Relaxed structures: Al2Se2Te

In Al2Se2Te, one Te atom in 8 was replaced by S or I. All runs used one cell of 40 atoms, in which the atoms and the lattice relaxed.

Al2Se2Te (I41md), relaxed in HSE06 (our DFT code):
{"group": "I4_1md", "cell": {"a": 7.321, "c": 10.827}, "sites": [["Al", "8b", 0, 0.2787, 0.2504], ["Se", "8b", 0, 0.2473, 0.0281], ["Te", "4a", 0, 0, 0.3939]]}

S substituting for Te in Al2Se2Te (I41md), 1 in 8, relaxed in HSE06 (our DFT code):
{"group": "Fmm2", "cell": {"a": 14.471, "b": 14.631, "c": 21.777}, "sites": [["Al", "8c", 0, 0.1105, 0.9995], ["Al", "8c", 0, 0.1107, 0.5005], ["Al", "8d", 0.13, 0, 0.3749], ["Al", "8d", 0.1432, 0, 0.8749], ["Al", "16e", 0.1108, 0.2498, 0.6244], ["Al", "16e", 0.2487, 0.1389, 0.249], ["S", "4a", 0, 0, 0.3213], ["Se", "8c", 0, 0.1255, 0.6109], ["Se", "8c", 0, 0.1259, 0.1102], ["Se", "8d", 0.1245, 0, 0.4857], ["Se", "8d", 0.1253, 0, 0.9854], ["Se", "16e", 0.1254, 0.2489, 0.735], ["Se", "16e", 0.2435, 0.1227, 0.3594], ["Te", "4a", 0, 0, 0.8048], ["Te", "8b", 0.25, 0.25, 0.052], ["Te", "8c", 0, 0.2497, 0.4287], ["Te", "8d", 0.2493, 0, 0.1774]]}

S substituting for Te in Al2Se2Te (I41md), 1 in 8, relaxed in PBEsol (VASP):
{"group": "Fmm2", "cell": {"a": 14.336, "b": 14.472, "c": 21.442}, "sites": [["Al", "8c", 0, 0.1106, 0.9993], ["Al", "8c", 0, 0.1109, 0.5005], ["Al", "8d", 0.1301, 0, 0.3752], ["Al", "8d", 0.143, 0, 0.8748], ["Al", "16e", 0.1111, 0.2499, 0.6242], ["Al", "16e", 0.2492, 0.1387, 0.2489], ["S", "4a", 0, 0, 0.3192], ["Se", "8c", 0, 0.1229, 0.6127], ["Se", "8c", 0, 0.1233, 0.1118], ["Se", "8d", 0.1273, 0, 0.4877], ["Se", "8d", 0.1279, 0, 0.9872], ["Se", "16e", 0.1229, 0.2492, 0.7366], ["Se", "16e", 0.2436, 0.1254, 0.3611], ["Te", "4a", 0, 0, 0.8015], ["Te", "8b", 0.25, 0.25, 0.0485], ["Te", "8c", 0, 0.2497, 0.4252], ["Te", "8d", 0.2494, 0, 0.6738]]}

S substituting for Te in Al2Se2Te (I41md), 1 in 8, relaxed in r2SCAN (our DFT code):
{"group": "Fmm2", "cell": {"a": 14.479, "b": 14.634, "c": 21.71}, "sites": [["Al", "8c", 0, 0.1103, 0.9994], ["Al", "8c", 0, 0.1105, 0.5004], ["Al", "8d", 0.1301, 0, 0.3747], ["Al", "8d", 0.1433, 0, 0.8748], ["Al", "16e", 0.1107, 0.2497, 0.6244], ["Al", "16e", 0.2486, 0.1391, 0.2491], ["S", "4a", 0, 0, 0.321], ["Se", "8c", 0, 0.1252, 0.6111], ["Se", "8c", 0, 0.1258, 0.1104], ["Se", "8d", 0.1247, 0, 0.4859], ["Se", "8d", 0.1254, 0, 0.9856], ["Se", "16e", 0.1252, 0.2488, 0.7353], ["Se", "16e", 0.2435, 0.123, 0.3597], ["Te", "4a", 0, 0, 0.8042], ["Te", "8b", 0.25, 0.25, 0.0515], ["Te", "8c", 0, 0.2497, 0.4281], ["Te", "8d", 0.2487, 0, 0.177]]}

I substituting for Te in Al2Se2Te (I41md), 1 in 8, spin-polarized, relaxed in HSE06 (our DFT code):
{"group": "Fmm2", "cell": {"a": 14.625, "b": 14.984, "c": 21.423}, "sites": [["Al", "8c", 0, 0.1324, 0.126], ["Al", "8c", 0, 0.158, 0.6276], ["Al", "8d", 0.1099, 0, 0.5028], ["Al", "8d", 0.1106, 0, 0.0005], ["Al", "16e", 0.1396, 0.2461, 0.2494], ["Al", "16e", 0.2493, 0.1104, 0.8756], ["I", "4a", 0, 0, 0.6864], ["Se", "8c", 0, 0.1208, 0.0137], ["Se", "8c", 0, 0.1221, 0.5163], ["Se", "8d", 0.1268, 0, 0.8886], ["Se", "8d", 0.128, 0, 0.39], ["Se", "16e", 0.1267, 0.2372, 0.1369], ["Se", "16e", 0.2457, 0.1284, 0.7634], ["Te", "4a", 0, 0, 0.201], ["Te", "8b", 0.25, 0.25, 0.4461], ["Te", "8c", 0, 0.2435, 0.3219], ["Te", "8d", 0.2491, 0, 0.0738]]}

I substituting for Te in Al2Se2Te (I41md), 1 in 8, spin-polarized, relaxed in PBEsol (VASP):
{"group": "Fmm2", "cell": {"a": 14.461, "b": 14.811, "c": 21.084}, "sites": [["Al", "8c", 0, 0.132, 0.1262], ["Al", "8c", 0, 0.1582, 0.6278], ["Al", "8d", 0.1103, 0, 0.5027], ["Al", "8d", 0.1107, 0, 0.0006], ["Al", "16e", 0.1393, 0.2462, 0.2493], ["Al", "16e", 0.2493, 0.1105, 0.8756], ["I", "4a", 0, 0, 0.6897], ["Se", "8c", 0, 0.1236, 0.012], ["Se", "8c", 0, 0.1247, 0.5146], ["Se", "8d", 0.1241, 0, 0.8869], ["Se", "8d", 0.1251, 0, 0.3881], ["Se", "16e", 0.1296, 0.2372, 0.1349], ["Se", "16e", 0.2455, 0.1256, 0.7615], ["Te", "4a", 0, 0, 0.2049], ["Te", "8b", 0.25, 0.25, 0.4496], ["Te", "8c", 0, 0.2416, 0.3255], ["Te", "8d", 0.2489, 0, 0.0774]]}

I substituting for Te in Al2Se2Te (I41md), 1 in 8, spin-polarized, relaxed in r2SCAN (our DFT code):
{"group": "Fmm2", "cell": {"a": 14.628, "b": 14.98, "c": 21.359}, "sites": [["Al", "8c", 0, 0.1328, 0.1259], ["Al", "8c", 0, 0.158, 0.6278], ["Al", "8d", 0.1097, 0, 0.5027], ["Al", "8d", 0.1105, 0, 0.0004], ["Al", "16e", 0.1397, 0.2463, 0.2493], ["Al", "16e", 0.2494, 0.1103, 0.8756], ["I", "4a", 0, 0, 0.6876], ["Se", "8c", 0, 0.1211, 0.0133], ["Se", "8c", 0, 0.1224, 0.5162], ["Se", "8d", 0.1266, 0, 0.8884], ["Se", "8d", 0.1276, 0, 0.3897], ["Se", "16e", 0.127, 0.2374, 0.1365], ["Se", "16e", 0.2459, 0.1281, 0.7631], ["Te", "4a", 0, 0, 0.2013], ["Te", "8b", 0.25, 0.25, 0.4468], ["Te", "8c", 0, 0.244, 0.3224], ["Te", "8d", 0.2492, 0, 0.0743]]}
